Relaxed structures: R-3m PtCoO2(01-12) on Pm-3m SrMg(110)

3 cells of PtCoO2(01-12) on 2 of SrMg(110), with [01-1-1] along [1-10]; the film is strained by −1.0% and −4.0% in the plane and +2.6% along its normal. The learned potential PET-MAD placed the film on the substrate, for up to three pairs of terminations. DFT then relaxed up to 6 Å on each side of the interface, with the rest of the substrate held and the rest of the film rigid, and the same atoms of each slab alone.

The interface (15 Co, 8 Mg, 30 O, 15 Pt and 8 Sr atoms), relaxed in r2SCAN+rVV10:
76
Lattice="0 5.9101 0 -8.3582 0 0 0 0 35.84" pbc="T T F"
Sr -4.179 2.946 7.116
Sr 0 2.946 7.116
Mg -6.269 5.902 7.322
Mg -2.09 5.902 7.322
Mg -6.266 2.956 10.015
Mg -2.087 2.956 10.015
Sr -4.179 5.909 10.123
Sr 0.001 5.909 10.123
Mg -6.265 0.049 12.872
Mg -2.084 0.099 13.029
Sr -8.34 2.986 13.088
Sr -4.188 2.986 13.088
Sr -8.139 5.897 15.888
Sr -4.378 5.897 15.888
Mg -2.081 2.608 16.446
Mg -6.258 3.011 16.429
O -6.257 5.277 17.575
O -3.445 5.365 17.894
O -0.71 5.365 17.895
Pt -6.257 1.263 18.415
Co -7.663 4.239 18.409
Co -4.85 4.24 18.41
Co -2.077 4.314 18.494
Pt -3.47 1.336 18.579
Pt -0.685 1.336 18.58
O -6.256 3.165 19.069
O -3.474 3.225 19.145
O -0.681 3.225 19.145
O -7.635 4.855 20.342
O -4.877 4.855 20.34
O -2.077 4.856 20.382
Co -6.256 3.756 20.907
Co -3.478 3.774 20.935
Co -0.676 3.774 20.935
Pt -7.635 0.793 20.966
Pt -4.877 0.792 20.965
Pt -2.077 0.802 20.973
O -7.646 2.674 21.536
O -4.866 2.674 21.536
O -2.077 2.683 21.539
O -6.256 4.313 22.738
O -3.472 4.314 22.756
O -0.682 4.315 22.756
Pt -6.257 0.272 23.341
Pt -3.471 0.272 23.341
Pt -0.684 0.272 23.341
Co -7.649 3.226 23.343
Co -4.863 3.226 23.343
Co -2.077 3.226 23.343
O -6.256 2.14 23.928
O -3.47 2.14 23.928
O -0.683 2.14 23.928
O -7.649 3.78 25.138
O -4.863 3.78 25.138
O -2.077 3.78 25.138
Co -6.256 2.701 25.746
Co -3.47 2.701 25.746
Co -0.684 2.701 25.746
Pt -7.651 5.655 25.704
Pt -4.865 5.655 25.704
Pt -2.079 5.655 25.704
O -7.649 1.615 26.326
O -4.862 1.615 26.326
O -2.076 1.615 26.326
O -6.255 3.25 27.559
O -3.469 3.25 27.559
O -0.683 3.25 27.559
Co -7.648 2.093 28.125
Co -4.862 2.093 28.125
Co -2.075 2.093 28.125
Pt -6.257 5.154 28.071
Pt -3.471 5.154 28.071
Pt -0.685 5.154 28.071
O -6.255 1.071 28.729
O -3.469 1.071 28.729
O -0.683 1.071 28.729

The strained slab of R-3m PtCoO2(01-12) alone (15 Co, 30 O and 15 Pt atoms), relaxed in r2SCAN+rVV10:
60
Lattice="0 5.9101 0 -8.3582 0 0 0 0 24" pbc="T T F"
O -6.253 5.405 6.596
O -3.467 5.405 6.596
O -0.681 5.405 6.596
Pt -6.253 1.33 7.249
Pt -3.467 1.33 7.249
Pt -0.681 1.33 7.249
Co -7.646 4.386 7.196
Co -4.86 4.386 7.196
Co -2.074 4.386 7.196
O -6.253 3.237 7.773
O -3.467 3.237 7.773
O -0.681 3.237 7.773
O -7.646 4.853 9.008
O -4.86 4.853 9.008
O -2.074 4.853 9.008
Pt -7.646 0.805 9.614
Pt -4.861 0.805 9.614
Pt -2.075 0.805 9.614
Co -6.253 3.763 9.583
Co -3.467 3.763 9.583
Co -0.681 3.763 9.583
O -7.646 2.675 10.191
O -4.86 2.675 10.191
O -2.074 2.675 10.191
O -6.253 4.311 11.409
O -3.467 4.311 11.409
O -0.681 4.311 11.409
Pt -6.254 0.268 11.999
Pt -3.468 0.268 11.999
Pt -0.682 0.268 11.999
Co -7.646 3.222 12.001
Co -4.86 3.222 12.001
Co -2.074 3.222 12.001
O -6.253 2.136 12.587
O -3.467 2.136 12.587
O -0.681 2.136 12.587
O -7.647 3.777 13.796
O -4.861 3.777 13.796
O -2.075 3.777 13.796
Co -6.254 2.698 14.404
Co -3.467 2.698 14.404
Co -0.681 2.698 14.404
Pt -7.649 5.651 14.362
Pt -4.863 5.651 14.362
Pt -2.076 5.651 14.362
O -7.646 1.611 14.984
O -4.86 1.611 14.984
O -2.074 1.611 14.984
O -6.252 3.246 16.217
O -3.466 3.246 16.217
O -0.68 3.246 16.217
Pt -6.254 5.15 16.729
Pt -3.468 5.15 16.729
Pt -0.682 5.15 16.729
Co -7.645 2.089 16.783
Co -4.859 2.089 16.783
Co -2.073 2.089 16.783
O -6.252 1.067 17.387
O -3.466 1.067 17.387
O -0.68 1.067 17.387
